Relaxed surfaces of Cs4SiTi3B4O16 (I-42m)

Miller indices refer to the conventional cell with roughly a = 7.5 Å, c = 15.0 Å. A slab's termination, or an adsorbate's site, needn't be the most stable one. Unless it was free, the lattice is the bulk crystal's, which may come from another functional.

A (112) slab (12 B, 12 Cs, 48 O, 3 Si and 9 Ti atoms), relaxed in r2SCAN with the first 28 atoms held:
84
Lattice="9.189 0 0 0 10.6056 0 0 0 28.4521" pbc="T T F"
B 3.076 5.303 12.521
B 2.945 0 12.707
B 7.708 2.538 12.687
B 7.708 8.068 12.687
O 3.783 4.104 13.024
O 3.783 6.501 13.024
O 1.69 5.303 13.067
O 1.537 0 13.184
O 3.656 1.198 13.204
O 8.422 1.335 13.191
O 6.308 2.541 13.165
O 8.375 3.784 13.158
O 8.375 6.822 13.158
O 6.308 8.065 13.165
O 8.422 9.27 13.191
O 3.656 9.407 13.204
Si 0 0 13.733
Ti 4.594 2.651 13.733
Ti 0 5.303 13.733
Ti 4.594 7.954 13.733
O 9.185 0 15.365
O 4.631 2.762 15.538
O 9.126 5.303 15.548
O 4.631 7.844 15.538
Cs 3.111 0 15.931
Cs 7.659 2.651 15.898
Cs 3.017 5.303 15.865
Cs 7.659 7.954 15.898
B 6.149 0 8.74
O 6.842 1.181 8.751
O 2.23 1.574 8.835
O 0.223 2.84 8.816
B 1.597 2.798 8.793
O 2.318 3.967 8.849
B 5.949 5.303 8.846
O 2.318 6.639 8.849
O 0.223 7.765 8.816
B 1.597 7.808 8.793
O 2.23 9.032 8.835
O 6.842 9.425 8.751
O 4.779 0 8.858
O 6.647 4.123 8.907
O 4.581 5.303 8.856
O 6.647 6.482 8.907
Ti 3.026 0 9.388
Ti 7.669 2.679 9.385
Si 3.057 5.303 9.423
Ti 7.669 7.926 9.385
O 3.046 5.303 11.023
O 7.704 2.554 11.15
O 7.704 8.051 11.15
O 2.975 0 11.159
Cs 6.069 0 11.751
Cs 1.528 2.647 11.762
Cs 6.186 5.303 11.82
Cs 1.528 7.958 11.762
B 0.033 0 16.946
B 4.649 2.774 17.112
B 9.049 5.303 17.123
B 4.649 7.832 17.112
O 7.848 0 17.415
O 0.736 1.191 17.377
O 0.736 9.415 17.377
O 5.31 1.552 17.534
O 3.272 2.799 17.546
O 5.369 3.978 17.487
O 7.637 5.303 17.456
O 5.369 6.628 17.487
O 3.272 7.807 17.546
O 5.31 9.053 17.534
O 0.544 4.118 17.572
O 0.544 6.487 17.572
Ti 6.148 0 18.108
Ti 1.525 2.671 18.129
Si 6.125 5.303 18.098
Ti 1.525 7.935 18.129
O 6.135 5.303 19.691
O 6.196 0 19.828
O 1.504 2.599 19.852
O 1.504 8.007 19.852
Cs 0.017 0 20.268
Cs 4.657 2.74 20.306
Cs 9.057 5.303 20.325
Cs 4.657 7.865 20.306

A (101) slab (16 B, 16 Cs, 64 O, 4 Si and 12 Ti atoms), relaxed in r2SCAN:
112
Lattice="7.4993 0 0 0 16.7783 0 0 0 29.797" pbc="T T F"
O 7.069 7.489 7.793
Cs 7.472 15.174 7.922
Ti 5.483 7.206 8.051
O 1.142 12.465 8.104
O 0.949 1.307 8.468
O 4.776 8.809 8.642
O 5.318 5.499 8.702
O 6.358 3.347 9.204
B 1.69 12.281 9.253
Cs 3.723 1.239 9.387
B 5.476 4.324 9.445
Cs 0.057 9.907 9.378
O 2.795 11.303 9.413
O 5.087 15.514 9.547
Ti 0.04 1.816 9.784
Ti 3.876 9.946 9.864
O 6.66 0.357 10.382
O 1.261 12.794 10.491
O 4.682 4.249 10.579
O 2.795 8.637 10.553
B 5.854 15.9 10.576
O 6.883 14.72 11.046
O 3.083 6.332 11.096
O 5.016 10.532 11.094
O 1.206 2.371 11.157
B 2.377 7.502 11.18
Cs 3.963 13.563 11.297
Cs 0.094 5.027 11.485
Si 0.174 13.428 11.564
Si 3.815 4.981 11.733
O 1.254 7.619 11.948
O 6.663 12.162 11.904
O 5.006 16.241 11.897
O 2.723 3.945 12.231
B 2.013 2.592 12.329
B 5.861 11.027 12.278
O 2.946 1.513 12.607
O 6.727 9.824 12.61
O 4.816 5.506 12.885
O 1.054 13.812 12.873
Cs 0.103 0.018 13.189
Ti 3.898 0.023 13.162
Ti 0.126 8.4 13.213
Cs 4.011 8.531 13.397
O 4.97 11.297 13.414
O 1.123 2.821 13.555
O 6.533 7.033 13.637
O 2.766 15.418 13.554
B 5.708 5.83 14.016
B 1.934 14.286 13.963
O 2.84 13.139 14.344
O 6.581 4.736 14.391
O 1.125 8.868 14.615
O 4.865 0.477 14.651
Ti 3.89 11.799 14.838
Cs 3.87 3.28 14.934
Cs 0.12 11.832 14.863
Ti 0.14 3.313 14.959
O 1.116 14.635 15.146
O 4.874 6.243 15.182
O 2.831 10.376 15.406
O 6.59 1.973 15.453
B 5.683 0.826 15.834
B 1.958 9.282 15.781
O 2.783 8.079 16.16
O 4.873 12.291 16.242
O 6.515 16.472 16.243
O 1.22 3.815 16.383
Cs 0.262 6.581 16.4
Ti 3.876 6.711 16.584
Ti 0.149 15.089 16.635
Cs 3.853 15.094 16.608
O 4.804 1.299 16.924
O 1.066 9.606 16.912
O 2.977 5.288 17.187
O 6.696 13.599 17.19
B 2.111 4.084 17.519
B 5.763 12.52 17.468
O 6.473 11.167 17.566
O 5.004 7.493 17.849
O 2.913 2.949 17.893
O 1.256 15.649 17.9
Si 0.066 10.131 18.064
Si 3.924 1.684 18.233
Cs 3.844 10.085 18.312
Cs 0.213 1.549 18.5
B 6.127 7.609 18.617
O 4.956 12.741 18.64
O 1.267 4.58 18.703
O 6.833 8.78 18.701
O 3.133 0.391 18.751
O 6.545 6.475 19.244
O 0.932 10.863 19.218
B 2.105 15.99 19.221
O 5.011 2.318 19.306
O 2.91 14.755 19.415
Ti 0.127 5.165 19.933
Ti 3.79 13.296 20.013
O 1.337 16.376 20.25
O 6.545 3.808 20.384
Cs 3.806 5.204 20.419
B 1.727 10.787 20.352
Cs 7.473 13.872 20.41
B 5.44 2.83 20.544
O 2.608 11.764 20.593
O 1.569 9.612 21.095
O 1.027 6.303 21.155
O 4.699 13.805 21.329
O 4.892 2.647 21.693
Ti 1.733 7.906 21.746
Cs 3.722 16.716 21.875
O 3.319 7.623 22.004

A (110) slab (8 B, 8 Cs, 32 O, 2 Si and 6 Ti atoms), relaxed in r2SCAN with the first 24 atoms held:
56
Lattice="9.189 0 0 -3.0687 8.6614 0 0 0 27.306" pbc="T T F"
Si 0 0 12.294
O 0.004 1.632 12.294
Cs 6.078 2.199 12.294
B -0.016 3.119 12.294
O 1.37 3.665 12.294
Ti 3.06 4.331 12.294
O 3.123 6.146 12.294
Cs 0.043 6.463 12.294
B 3.175 7.635 12.294
O 4.583 8.113 12.294
O -0.723 3.622 13.493
O 2.465 8.133 13.493
O -2.302 8.12 13.63
O 3.874 3.756 13.813
O -1.571 6.136 14.836
B -1.588 7.615 14.832
O -0.188 8.093 14.836
Ti 4.594 0 14.946
Cs 1.53 2.165 14.946
Ti -1.534 4.331 14.946
Cs 4.59 6.496 14.946
O 4.558 1.805 15.056
B 4.541 3.285 15.06
O 5.941 3.763 15.056
O -0.654 3.903 8.265
O 2.223 7.975 8.265
Cs 1.426 2.231 9.173
Cs 4.494 6.573 9.173
O 4.489 1.866 9.505
O 5.86 3.807 9.505
Ti -1.522 4.349 9.604
Ti 1.513 8.643 9.604
O -1.696 6.234 9.762
O -0.322 8.178 9.762
B 4.742 3.143 9.857
B -1.451 7.518 10.091
O 3.835 3.783 10.716
O -2.386 8.179 10.897
O -0.709 3.621 11.103
O 2.47 8.121 11.103
O -2.275 8.101 16.038
O 3.775 3.826 16.179
O -0.673 3.886 16.522
O 2.233 7.999 16.522
B 0.294 3.21 17.283
B 3.192 7.313 17.283
O 1.468 3.875 17.496
O 2.958 5.984 17.496
Ti 9.166 0.016 17.603
O 0.03 1.936 17.649
Si 3.088 4.311 17.598
O 4.305 7.987 17.649
Cs -0.072 6.544 18.113
Cs 5.973 2.272 18.26
O 3.815 3.797 18.862
O -2.251 8.084 18.894

A (103) slab (12 B, 12 Cs, 48 O, 3 Si and 9 Ti atoms), relaxed in r2SCAN with the first 39 atoms held:
84
Lattice="7.4993 0 0 -3.7496 13.5224 0 0 0 30.6684" pbc="T T F"
O -0.949 12.017 12.458
Ti 3.75 0.009 12.736
Cs 3.75 13.499 12.688
O 0.944 8.065 13.001
O 2.644 1.393 13.101
B 1.794 2.578 13.354
O -2.644 10.607 13.399
O 2.676 3.764 13.544
Cs 0 5.21 13.777
Ti 3.75 5.21 13.777
O 2.676 6.657 14.009
B 1.794 7.843 14.2
O 1.105 13.336 14.155
O 2.644 9.027 14.452
O 0.944 2.356 14.553
Ti 3.75 10.412 14.817
Cs 0 10.444 14.865
O 2.8 11.926 15.095
O 4.824 4.87 15.201
B 1.955 13.115 15.345
O 0.949 7.618 15.393
O 6.555 0.785 15.601
Si 0 2.091 15.858
Cs 3.75 2.091 15.858
O 6.555 3.398 16.114
O 4.699 10.087 16.322
B 5.705 4.59 16.37
O 1.074 12.835 16.514
O -0.949 5.778 16.62
Ti 0 7.293 16.898
Cs 3.75 7.261 16.85
O 0.944 1.827 17.163
O -1.105 8.677 17.263
B -1.955 9.862 17.516
O 4.855 4.369 17.56
O -1.074 11.048 17.706
Ti 0 12.494 17.939
Cs 3.75 12.494 17.939
O 2.676 0.418 18.171
O -2.842 11.59 8.194
Cs -0.188 12.371 8.471
O 1.118 3.335 9.335
O 2.345 10.076 9.317
Ti 3.744 11.471 9.578
B 1.275 9.493 9.713
O 2.63 12.97 9.805
O 6.321 1.783 10.273
B 5.795 0.542 10.376
Cs 3.677 3.281 10.448
O 0.837 8.491 10.436
Ti 0.043 3.193 10.599
O -1.001 4.8 10.779
O -2.694 11.127 11.029
O 4.636 0.363 11.118
B -1.59 5.781 11.474
O -1.051 7.067 11.522
Cs 3.708 8.323 11.624
Si -0.105 8.346 11.831
O -0.986 9.654 11.936
O 0.961 2.832 12.142
O 4.764 5.565 12.211
B -1.829 10.87 12.21
O 1.09 7.079 18.33
B 1.752 1.598 18.442
O 2.556 2.773 18.648
O 4.63 9.64 18.62
Ti 3.727 4.108 19.027
B 2.188 6.908 19.194
O 2.663 5.664 19.371
O 0.876 1.267 19.52
O 0.997 12.253 19.458
O 2.824 8.015 19.639
O 2.491 10.52 19.926
Si 3.7 9.377 19.953
Cs -0.021 4.078 20.126
B 2.125 11.82 20.168
O 4.638 3.712 20.385
O 2.813 12.698 20.91
Ti 0.507 0.467 21.18
O 4.509 9.325 21.286
Cs -0.669 10.592 21.852
O -1.806 13.263 21.856
Cs 4.377 1.374 22.013
O -0.092 1.75 22.177
